Relaxed structures: amorphous Sb50Ga13Si7S30

A learned potential made each cell by melting and quenching, and DFT then relaxed it at 0 K.

A cell of the glass, with its volume free (Ga13S29Sb49Si7), relaxed in r2SCAN+rVV10:
98
Lattice="14.0206 0 0 0 14.0206 0 0 0 14.0206" pbc="T T T"
Sb 0.999 10.428 0.195
Sb 5.779 10.496 0.193
Sb 2.527 0.77 0.33
Si 1.581 5.35 0.255
Sb 12.877 13.904 0.519
Ga 12.043 4.849 0.64
S 9.39 11.099 0.973
S 0.184 3.905 1.148
Sb 7.451 6.957 1.432
Sb 11.681 7.516 1.501
Ga 1.639 12.609 1.629
Sb 3.278 8.337 1.657
S 2.55 5.951 2.048
Sb 4.863 2.28 2.08
Sb 12.861 10.143 2.062
Sb 10.393 3.406 2.202
Sb 4.127 11.663 2.325
Sb 6.148 13.685 2.769
Sb 6.729 9.221 2.953
Sb 9.2 13.016 3.216
Sb 9.189 5.678 3.361
Sb 2.371 2.163 3.622
Sb 5.283 4.613 3.82
Sb 0.791 9.042 3.831
Sb 13.847 6.255 3.894
Sb 12.168 0.184 4.108
Sb 12.557 3.214 4.116
Sb 0.481 12.541 4.054
Sb 11.146 7.535 4.319
Sb 4.78 7.768 4.507
Sb 8.63 1.369 4.831
Sb 8.575 10.554 4.782
Sb 3.708 10.504 5.135
Sb 2.855 13.785 5.087
Sb 5.963 0.433 5.502
Sb 7.586 4.572 5.471
Sb 3.461 3.666 5.843
Sb 2.019 6.154 5.91
S 11.884 10.781 5.88
Sb 6.23 11.563 6.117
Sb 10.885 4.223 6.276
Ga 14.017 9.905 6.259
Sb 6.969 7.258 6.461
Sb 0.142 2.369 6.885
Sb 12.298 0.189 6.963
Sb 9.898 1.74 7.351
S 13.503 8.018 7.697
Sb 2.115 10.898 7.711
Ga 2.535 13.543 7.74
Si 10.973 10.746 7.797
Ga 0.442 5.866 7.99
S 5.378 6.154 8.038
S 9.525 12.27 7.966
S 10.188 8.803 8.291
Sb 12.605 4.101 8.532
Sb 4.007 8.857 8.541
S 6.442 2.926 8.553
Sb 6.579 10.137 8.621
S 4.703 13.894 8.558
Sb 0.953 0.981 9.243
Si 12.13 8.738 9.178
Si 6.61 4.9 9.276
S 8.63 5.62 9.328
S 12.5 10.856 9.291
S 2.733 2.81 9.507
Ga 4.842 1.849 9.762
Ga 5.795 12.314 9.943
S 1.698 6.086 10.029
Ga 9.786 13.046 10.138
S 7.585 13.916 10.06
S 11.343 0.626 10.382
S 12.164 7.571 10.902
S 1.194 9.576 10.885
Ga 1.798 4.115 11.208
Si 7.918 6.371 11.235
Ga 3.448 9.289 11.159
S 6.05 5.268 11.295
Ga 0.414 7.529 11.288
S 7.709 8.427 11.406
S 13.906 2.934 11.695
S 9.846 11.47 11.749
Sb 2.17 13.565 11.797
Si 7.197 0.89 11.928
S 5.169 1.493 11.965
Sb 11.691 4.32 12.043
Sb 4.254 11.662 11.986
Ga 10.516 1.895 12.085
S 8.352 2.601 12.097
Sb 13.702 12.195 12.326
S 9.224 5.756 12.829
S 3.051 4.452 13.056
Sb 4.68 7.979 13.209
S 0.434 6.936 13.509
Si 9.312 12.527 13.483
S 7.343 13.452 13.502
Sb 9.38 8.235 13.661
Ga 0.253 2.001 13.793
S 10.443 0.351 13.973

A cell of the glass, with its volume free (Ga13S31Sb51Si7), relaxed in r2SCAN+rVV10:
102
Lattice="14.3678 0 0 0 14.3678 0 0 0 14.3678" pbc="T T T"
S 4.403 1.494 0.044
Sb 1.915 4.058 0.143
Sb 12.132 0.984 0.275
S 7.622 1.82 0.354
Sb 0.245 6.297 0.614
Sb 12.427 9.247 0.796
Sb 4.106 7.915 0.929
Sb 8.553 9.163 0.858
Sb 6.862 11.495 0.98
Sb 3.361 12.031 1.089
Sb 10.592 6.698 1.296
Sb 9.369 12.997 1.29
Si 5.84 2.133 1.534
Sb 0.516 11.38 1.579
S 5.509 4.156 2.114
Sb 1.547 14.045 2.057
Sb 12.734 4.703 2.259
Sb 1.798 7.701 2.597
Sb 11.921 12.487 2.782
Sb 10.266 3.151 2.877
Sb 2.369 3.351 2.873
Sb 6.153 7.799 2.903
S 5.932 0.899 3.213
Sb 8.778 5.538 3.272
Sb 14.127 2.326 3.36
Sb 12.162 9.746 3.592
Sb 6.407 10.58 3.634
Sb 3.611 11.219 3.827
Ga 3.869 1.242 4.181
Sb 0.655 10.407 4.314
Sb 8.985 13.122 4.385
Sb 2.393 5.742 4.57
Sb 13.062 6.242 4.655
Sb 9.333 10.19 4.862
Ga 4.77 6.937 5.089
Sb 10.331 6.87 5.245
Sb 0.553 13.122 5.45
Sb 11.646 13.699 5.377
Sb 10.855 2.656 5.64
S 3.755 3.012 5.649
Sb 3.411 13.412 5.671
Sb 13.516 3.696 5.931
S 6.374 5.613 6.286
S 7.368 2.007 6.45
Sb 4.855 9.213 6.583
Ga 11.137 11.364 6.609
Ga 5.631 3.435 6.694
S 7.351 13.014 6.674
Sb 7.725 8.944 6.947
Sb 9.693 4.835 7.123
S 13.024 10.229 7.518
Si 7.067 0.425 7.808
Ga 0.114 12.07 7.873
S 2.019 1.924 8.058
Ga 7.913 11.245 8.184
Sb 12.183 5.196 8.383
S 1.892 5.503 8.504
Ga 6.062 6.065 8.551
S 10.451 7.965 8.59
S 4.857 8.021 8.843
S 10.17 11.706 8.761
S 13.44 13.948 8.821
S 5.213 0.433 8.897
S 4.961 3.895 8.886
Sb 2.458 11.381 8.936
Si 2.803 3.627 9.015
Sb 11.584 2.573 9.298
Ga 11.519 9.835 9.276
S 8.386 0.527 9.513
Ga 1.087 0.569 9.673
S 6.271 11.603 9.654
S 1.668 9.1 9.836
S 7.671 5.549 9.996
Ga 9.164 7.217 10.297
Ga 5.92 9.535 10.332
Si 6.532 0.71 10.553
Si 1.8 5.669 10.647
Sb 13.784 2.22 11.028
S 2.478 3.685 11.14
Sb 2.505 13.231 11.14
S 14.21 6.234 11.208
Ga 12.821 14.041 11.163
S 7.962 8.963 11.343
S 12.442 9.818 11.328
Ga 14.262 8.548 11.352
S 6.222 2.573 11.557
S 3.428 6.706 11.593
Sb 10.031 2.786 11.703
Si 2.786 8.755 11.696
S 10.633 6.442 11.84
S 4.429 9.982 12.036
S 6.386 13.786 12.257
Sb 10.484 14.338 12.414
Sb 0.113 12.46 12.536
Si 6.176 1.297 13.244
Sb 12.418 3.47 13.235
S 1.282 9.001 13.156
Sb 7.073 7.669 13.285
Sb 9.092 5.522 13.494
Sb 0.544 0.568 13.863
Sb 10.448 10.9 13.895
Sb 4.591 5.175 14.356

A cell of the glass, with its volume free (Ga13S29Sb49Si7), relaxed in r2SCAN+rVV10:
98
Lattice="14.0349 0 0 0 14.0349 0 0 0 14.0349" pbc="T T T"
Sb 9.269 6.8 0.123
Sb 6.403 0.464 0.427
Sb 3.068 3.791 0.455
Sb 9.679 12.941 0.501
Ga 4.003 7.873 0.568
Sb 6.432 6.104 0.718
Ga 0.581 0.387 0.923
Sb 10.593 4.194 0.979
Sb 6.187 10.5 1.073
S 12.352 0.423 1.33
Sb 4.663 12.748 2.032
Sb 4.645 2.12 2.197
Sb 9.638 10.571 2.374
Sb 8.323 0.627 2.522
Sb 7.003 3.759 2.555
S 0.133 7.783 2.733
Sb 10.059 7.567 2.813
S 3.915 8.293 2.842
S 13.968 4.149 2.933
Sb 12.512 10.636 3.122
S 0.909 0.512 3.313
Si 12.757 0.277 3.393
Sb 3.382 5.627 3.456
S 1.727 11.283 3.469
Ga 11.698 4.002 3.601
Ga 1.842 8.993 3.552
Sb 7.547 7.18 3.996
Ga 0.788 6.053 4.107
Ga 1.088 2.66 4.207
Sb 6.507 13.108 4.239
S 3.256 3.14 4.286
S 11.557 1.717 4.436
Sb 6.677 10.006 4.446
S 12.282 12.645 4.585
Ga 6.313 3.926 5.137
Sb 9.252 11.287 5.239
Sb 11.243 9.145 5.3
Si 2.126 11.032 5.535
S 5.746 1.676 5.741
Sb 4.808 6.024 5.933
S 1.929 8.968 5.869
Sb 11.311 4.931 6.115
S 4.083 11.707 6.119
S 0.623 2.222 6.41
S 8.297 3.669 6.404
Ga 12.375 2.524 6.612
Sb 13.745 6.321 6.554
Sb 8.677 7.513 6.702
S 1.018 12.31 6.902
Si 7.344 1.938 7.095
Sb 7.36 10.022 7.233
S 8.623 0.232 7.346
Ga 1.063 4.274 7.535
Si 2.971 12.567 7.715
Sb 12.593 9.675 7.777
Sb 3.638 4.521 8.118
S 3.758 0.436 8.229
S 12.056 1.131 8.431
Sb 6.897 6.027 8.454
Sb 11.041 11.786 9.035
Sb 10.74 7.823 9.108
Sb 5.385 8.378 9.081
S 6.719 2.104 9.19
Sb 2.769 7.059 9.211
Si 7.747 0.244 9.312
Sb 10.227 3.965 9.508
S 6.427 12.589 9.525
S 3.278 11.549 9.581
S 0.252 3.599 9.846
Si 4.451 13.321 9.893
Si 13.425 1.603 10.003
Sb 9.062 9.93 10.023
S 0.989 0.232 10.101
Sb 0.67 9.465 10.692
Sb 8.709 6.038 10.764
Sb 12.866 7.299 10.938
S 9.141 14 10.852
Ga 12.388 4.573 10.959
Sb 12.952 11.77 11.206
Ga 10.16 2.025 11.27
Ga 3.708 6.413 11.619
S 4.263 0.09 11.824
S 12.352 1.461 11.842
Sb 4.207 3.774 11.809
Sb 5.878 8.052 11.915
Ga 1.984 0.215 12.171
Sb 6.955 4.322 12.493
Sb 9.245 9.703 12.881
Sb 7.388 12.018 13.028
Sb 4.203 10.048 13.087
S 2.186 6.784 13.505
S 1.394 2.053 13.555
Sb 8.907 2.318 13.633
Sb 13.021 4.604 13.589
Sb 0.953 8.99 13.594
Sb 11.766 10.783 13.557
Sb 12.451 7.463 13.733
S 1.383 12.706 13.758

A cell of the glass, with its volume free (Ga13S31Sb51Si7), relaxed in r2SCAN+rVV10:
102
Lattice="14.1645 0 0 0 14.1645 0 0 0 14.1645" pbc="T T T"
Sb 11.73 12.476 0.074
Sb 3.796 0.215 0.198
Sb 9.861 4.015 0.253
S 5.904 2.615 0.418
Sb 7.796 10.633 0.511
Sb 4.761 10.298 0.587
Sb 1.702 10.498 0.568
Ga 1.449 13.221 0.671
Sb 8.803 1.138 0.923
Sb 9.99 8.908 1.218
S 2.064 3.286 1.445
Sb 12.903 10.325 1.722
Sb 7.938 6.984 2.02
Sb 11.298 0.338 2.072
Ga 0.271 2.155 2.178
S 7.081 13.924 2.267
Si 5.509 3.273 2.392
S 4.741 5.32 2.379
S 1.22 6.622 2.74
S 11.732 6.74 2.653
S 0.531 14.005 2.704
Ga 8.097 11.922 2.809
Sb 9.937 5.081 3.027
Ga 2.562 4.783 3.086
S 4.024 12.524 3.239
S 4.239 1.903 3.368
S 12.948 3.323 3.375
Sb 10.699 11.827 3.414
Ga 13.456 5.523 3.521
S 4.131 8.713 3.464
S 7.293 3.12 3.571
Ga 6.262 1.091 4.027
Ga 2.04 8.325 4.237
Sb 0.396 10.46 4.18
Ga 1.927 12.779 4.167
S 6.922 10.97 4.543
Sb 5.99 7.857 4.782
Sb 10.148 9.217 4.865
Si 5.278 12.283 4.953
S 10.071 1.1 5.269
S 2.356 4.227 5.285
S 13.372 5.939 5.765
Ga 10.631 13.057 5.774
S 6.027 14.036 5.895
Sb 5.458 5.213 5.982
S 7.944 5.652 5.968
Sb 12.724 8.983 6.012
S 12.946 13.167 6.12
S 2.106 13.899 6.128
Si 1.265 5.788 6.263
S 2.273 7.629 6.397
S 4.23 11.06 6.376
S 13.614 2.648 6.697
Sb 9.349 11.045 7.011
Si 9.82 1.999 7.15
Si 2.779 12.309 7.326
S 10.565 4.005 7.36
Ga 12.94 0.732 7.601
S 7.753 2.374 7.581
Si 8.468 4.408 7.612
Sb 6.203 8.71 7.728
S 1.358 10.791 7.809
Ga 13.611 11.957 8.041
Si 0.672 3.216 8.303
S 1.238 5.275 8.35
S 2.53 2.282 8.434
Sb 8.852 7.94 8.534
S 10.796 0.694 8.559
Sb 11.698 10.228 8.559
Sb 5.052 6.232 8.719
Sb 7.667 12.986 9.041
S 3.679 13.078 9.1
S 14.045 13.893 9.38
Ga 2.099 0.428 9.656
Sb 7.673 5.566 9.796
Sb 13.565 7.611 9.938
Sb 5.929 10.751 9.884
Sb 13.378 3.223 10.484
Sb 11.671 5.503 10.603
Sb 9.852 11.86 10.584
Sb 5.293 2.866 10.845
Sb 3.269 8.83 10.816
Sb 8.313 9.443 10.979
Sb 7.113 0.619 11.387
Sb 11.451 1.194 11.366
Sb 9.025 2.681 11.607
Sb 1.543 6.755 11.806
Sb 1.947 11.117 11.886
Sb 2.879 1.578 11.986
Sb 12.758 9.482 12.018
Sb 4.554 12.227 12.588
Sb 0.868 3.579 12.781
Sb 10.389 7.799 12.755
Sb 5.271 8.213 12.836
Sb 13.929 13.561 12.804
Ga 5.658 4.309 13.081
Sb 8.858 12.908 13.23
Sb 12.197 5.584 13.467
Sb 7.901 5.851 13.515
Sb 3.734 5.99 13.939
Sb 0 7.93 13.944
Sb 12.982 1.824 14.003

A cell of the glass, with its volume free (Ga13S29Sb49Si7), relaxed in r2SCAN+rVV10:
98
Lattice="14.1098 0 0 0 14.1098 0 0 0 14.1098" pbc="T T T"
Sb 0.726 11.208 0.131
S 5.274 13.285 0.188
S 6.426 4.686 0.388
S 9.813 2.225 0.514
Sb 8.659 7.648 0.522
Ga 10.478 14.055 0.508
Si 4.9 3.241 0.707
Sb 10.429 9.992 0.776
Sb 3.211 10.301 1.159
Ga 7.207 12.698 1.238
Sb 10.82 5.862 1.291
S 3.032 3.83 1.569
Sb 12.698 8.359 1.606
S 2.138 0.403 1.709
Ga 3.658 12.816 1.831
S 5.401 1.804 2.173
Sb 13.729 2.837 2.184
Ga 11.101 2.377 2.447
S 6.888 10.772 2.548
Si 3.304 1.925 2.597
S 11.389 14.073 2.694
Sb 13.681 10.971 2.824
Sb 1.86 7.225 3.117
S 7.681 14.065 3.082
Sb 5.267 7.823 3.382
Sb 9.445 10.466 3.552
Sb 8.089 7.199 3.848
Ga 9.66 13.121 3.851
Sb 14.081 5.334 4.134
Ga 6.482 12.368 4.141
S 4.262 12.839 4.167
Sb 7.182 4.523 4.304
Sb 1.808 9.937 4.311
Sb 11.313 6.263 4.445
Sb 9.957 3.634 4.503
Sb 3.89 5.55 4.567
S 2.961 2.144 4.684
Sb 11.715 9.182 5.024
Sb 13.554 1.726 5.433
Ga 4.346 0.58 5.554
Sb 0.353 12.967 5.673
S 6.542 1.498 5.829
Sb 5.197 9.049 6.047
S 9.792 14.029 5.99
S 6.922 12.104 6.334
Sb 0.103 8.887 6.386
Sb 7.844 8.02 6.669
Si 7.789 13.992 6.708
Ga 6.719 5.556 6.795
Sb 11.234 2.737 6.941
Sb 0.513 5.926 7.063
Sb 9.819 10.215 7.078
Sb 4.247 6.584 7.253
Sb 0.986 3.041 7.368
Sb 11.723 5.71 7.355
Sb 12.404 11.989 7.418
S 3.867 14.101 7.708
Ga 1.822 12.916 7.919
Ga 6.578 2.276 8.111
S 2.741 10.773 8.122
S 8.057 4.146 8.278
Ga 3.055 1.922 8.711
S 4.776 3.372 8.748
S 7.717 0.418 8.75
Sb 12.341 0.275 9.001
Sb 11.312 8.532 8.982
Sb 13.79 10.01 9.049
S 5.969 11.192 9.483
Sb 13.631 3.051 9.901
Si 3.906 10.766 9.877
Sb 14.093 5.972 10.072
S 7.666 8.252 10.07
Sb 9.479 11.297 10.238
Sb 0.567 13.331 10.25
Si 7.967 4.695 10.396
S 4.148 8.734 10.564
S 9.736 5.77 10.687
Si 6.156 9.515 10.796
Sb 10.42 13.916 11.045
Sb 1.83 1.697 11.063
S 6.164 5.589 11.165
S 3.264 12.013 11.466
S 7.889 2.882 11.555
Sb 2.173 5.113 11.615
Sb 11.102 9.639 11.758
Ga 9.066 7.744 11.875
Sb 11.301 2.864 12.512
Si 6.28 3.922 12.484
S 4.702 2.54 12.811
Sb 12.035 5.73 12.776
S 6.537 10.053 12.798
Sb 12.365 13.192 13.042
Sb 14.038 8.61 13.128
Ga 4.611 11.243 13.212
Sb 13.663 1.7 13.479
Sb 0.369 4.836 13.941
Sb 2.219 7.043 13.95
S 8.83 12.679 13.879

A cell of the glass, with its volume free (Ga13S31Sb51Si7), relaxed in r2SCAN+rVV10:
102
Lattice="14.2023 0 0 0 14.2023 0 0 0 14.2023" pbc="T T T"
Ga 13.454 2.561 0.076
Ga 5.373 9.183 0.089
S 2.918 3.435 0.2
Ga 12.162 8.492 0.175
S 13.808 12.819 0.273
Sb 6.653 13.048 0.254
S 5.56 6.766 0.486
Sb 7.716 10.323 0.67
S 9.185 6.875 0.87
S 12.828 6.868 1.744
Sb 2.826 11.958 1.93
Sb 9.85 12.779 2.049
Sb 8.044 1.89 2.148
Sb 3.863 9.31 2.235
Sb 10.882 9.916 2.206
Sb 0.916 7.628 2.358
Sb 1.508 0.907 2.666
Sb 13.901 3.112 2.658
Sb 5.293 13.32 2.814
Sb 10.555 3.121 2.901
Sb 11.891 0.442 3.138
Sb 6.327 3.988 3.082
Sb 8.711 6.061 3.146
Sb 1.825 5.024 3.218
Sb 6.386 10.275 3.275
Sb 12.94 11.642 3.315
Sb 4.086 1.735 3.702
Ga 7.458 0.316 4.21
Sb 11.271 7.512 4.227
Sb 1.404 11.332 4.327
S 8.874 12.644 4.345
Sb 4.515 6.632 4.527
Sb 7.138 7.974 4.822
Sb 0.499 8.419 5.197
Sb 0.9 14.106 5.303
Ga 10.768 13.713 5.433
Sb 9.839 9.575 5.65
Sb 10.714 3.389 5.723
Sb 13.599 2.707 5.848
Sb 7.26 3.799 5.801
Sb 0.734 5.341 5.897
Sb 3.742 13.934 5.895
Sb 12.049 11.408 6.04
Sb 2.965 3.292 6.193
S 4.079 10.359 6.342
Sb 3.074 8.06 6.614
Sb 7.021 1.099 6.702
Sb 5.001 5.119 6.95
Sb 11.343 5.977 6.92
Sb 9.899 1.161 7.345
S 7.086 11.592 7.435
Sb 8.739 6.674 7.866
Si 5.349 10.535 8.079
Sb 3.723 1.4 8.223
Sb 13.397 8.237 8.295
Sb 14.07 12.372 8.303
Sb 13.109 1.802 8.505
Sb 10.222 9.005 8.47
S 5.805 8.523 8.701
Ga 8.52 10.897 9.075
Sb 12.595 4.584 9.284
Sb 0.828 6.084 9.269
S 10.046 12.791 9.409
Sb 1.282 0.499 9.46
S 4.284 11.691 9.514
Sb 1.255 10.078 9.747
S 7.252 3.665 9.815
Ga 8.735 5.4 10.215
Ga 12.311 12.584 10.316
S 6.971 14.086 10.36
S 9.784 1.767 10.884
Ga 6.362 8.702 10.895
Si 8.97 13.999 10.881
S 4.818 5.425 11.039
Ga 5.87 12.204 11.084
S 7.601 10.653 11.203
S 1.878 3.459 11.336
Sb 14.199 7.983 11.354
S 12.805 0.393 11.529
Si 6.105 3.835 11.595
Sb 11.006 5.026 11.612
S 7.951 7.204 11.653
S 1.347 11.682 11.704
Sb 11.308 7.936 11.776
S 5.077 1.946 11.899
S 12.063 11.031 11.948
S 4.453 8.893 12.134
Si 10.932 0.915 12.463
Si 3.11 2.26 12.616
S 2.439 0.285 12.836
Ga 4.264 6.653 12.806
S 9.677 13.402 12.812
Si 13.907 11.301 12.988
S 4.805 12.227 13.065
Si 1.579 4.581 13.151
S 7.34 3.951 13.323
Ga 0.251 0.562 13.396
S 2.097 6.605 13.387
S 13.736 4.692 13.493
Ga 7.522 6.167 13.703
S 11.154 2.161 14.106
S 0.066 9.514 14.076
